Relaxed structures: W(110) on ZnWO4(010) (wolframite structure)

The metal film is strained to fit the substrate, and the learned potential PET-MAD placed it. DFT then relaxed the substrate's upper half and the film's two nearest planes, with the rest of the film rigid.

The substrate's slab alone (48 O, 12 W and 12 Zn atoms), relaxed in r2SCAN+rVV10:
72
Lattice="-4.9393 4.6569 0 -4.8252 -9.3138 0 0 0 29.8761" pbc="T T F"
O -5.181 -5.847 5.5
O -6.979 -3.456 5.503
O -2.078 -3.456 5.503
O -5.219 -1.19 5.5
O -2.116 1.201 5.503
O -5.257 3.467 5.5
Zn -8.53 -4.651 6.032
Zn -3.629 -4.651 6.032
Zn -3.667 0.006 6.032
W -6.062 -6.977 6.558
W -6.1 -2.32 6.558
W -6.138 2.337 6.558
O -4.554 -8.014 7.081
O -7.573 -5.949 7.081
O -4.592 -3.357 7.081
O -7.611 -1.292 7.081
O -2.709 -1.292 7.081
O -4.63 1.3 7.081
O -5.149 -5.97 8.253
O -7.023 -3.341 8.256
O -2.121 -3.341 8.256
O -5.187 -1.313 8.253
O -2.159 1.315 8.256
O -5.225 3.344 8.253
W -8.555 -2.331 8.725
W -3.654 -2.331 8.725
W -3.692 2.326 8.725
Zn -6.088 -4.659 9.477
Zn -6.126 -0.002 9.477
Zn -1.225 -0.002 9.477
O -4.36 -8.18 9.826
O -7.779 -5.791 9.826
O -4.398 -3.523 9.826
O -7.817 -1.134 9.826
O -2.916 -1.134 9.826
O -4.436 1.134 9.826
O -5.328 -5.791 11.219
O -6.849 -3.523 11.219
O -1.948 -3.523 11.219
O -5.366 -1.134 11.219
O -1.986 1.134 11.219
O -5.405 3.523 11.219
Zn -8.539 -4.657 11.568
Zn -3.637 -4.657 11.568
Zn -3.675 -0.001 11.568
W -6.07 -6.985 12.32
W -6.108 -2.328 12.32
W -1.206 -2.328 12.32
O -4.536 -8.001 12.79
O -7.603 -5.973 12.789
O -4.574 -3.344 12.79
O -7.641 -1.316 12.789
O -2.739 -1.316 12.789
O -4.612 1.313 12.79
O -5.129 -5.957 13.963
O -7.051 -3.364 13.963
O -2.149 -3.364 13.963
O -5.167 -1.3 13.963
O -2.187 1.293 13.963
O -5.205 3.357 13.963
W -8.56 -2.333 14.486
W -3.659 -2.333 14.486
W -3.697 2.324 14.486
Zn -6.091 -4.661 15.011
Zn -6.129 -0.004 15.011
Zn -1.228 -0.004 15.011
O -4.501 -8.122 15.541
O -7.642 -5.857 15.54
O -4.539 -3.465 15.541
O -7.68 -1.2 15.54
O -2.779 -1.2 15.54
O -4.577 1.192 15.541

The strained film alone (40 W atoms), relaxed in r2SCAN+rVV10:
40
Lattice="-4.9393 4.6569 0 -4.8252 -9.3138 0 0 0 29.8761" pbc="T T F"
W -5.595 -7.552 17.816
W -3.16 -5.69 17.816
W -5.618 -4.758 17.816
W -8.076 -3.827 17.816
W -3.182 -2.895 17.816
W -5.641 -1.964 17.816
W -0.747 -1.033 17.816
W -3.205 -0.101 17.816
W -5.664 0.83 17.816
W -3.228 2.693 17.816
W -4.378 -6.62 20.006
W -6.836 -5.689 20.006
W -9.294 -4.757 20.006
W -4.401 -3.826 20.006
W -6.859 -2.895 20.006
W -1.965 -1.963 20.006
W -4.424 -1.032 20.006
W -6.882 -0.1 20.006
W -1.988 0.831 20.006
W -4.447 1.762 20.006
W -5.601 -7.552 22.265
W -3.165 -5.689 22.265
W -5.624 -4.758 22.265
W -8.082 -3.826 22.265
W -3.188 -2.895 22.265
W -5.646 -1.964 22.265
W -0.753 -1.032 22.265
W -3.211 -0.101 22.265
W -5.669 0.83 22.265
W -3.234 2.693 22.265
W -4.383 -6.62 24.5
W -6.841 -5.689 24.5
W -9.3 -4.758 24.5
W -4.406 -3.826 24.5
W -6.864 -2.895 24.5
W -1.97 -1.964 24.5
W -4.429 -1.032 24.5
W -6.887 -0.101 24.5
W -1.993 0.83 24.5
W -4.452 1.762 24.5
